Relaxed crystal structures

TiMoAl6 (P4/mmm), relaxed in PBEsol:
{"group": "P4/mmm", "cell": {"a": 3.786, "c": 8.415}, "sites": [["Ti", "1a", 0, 0, 0], ["Mo", "1d", 0.5, 0.5, 0.5], ["Al", "1b", 0, 0, 0.5], ["Al", "1c", 0.5, 0.5, 0], ["Al", "4i", 0, 0.5, 0.2484]]}
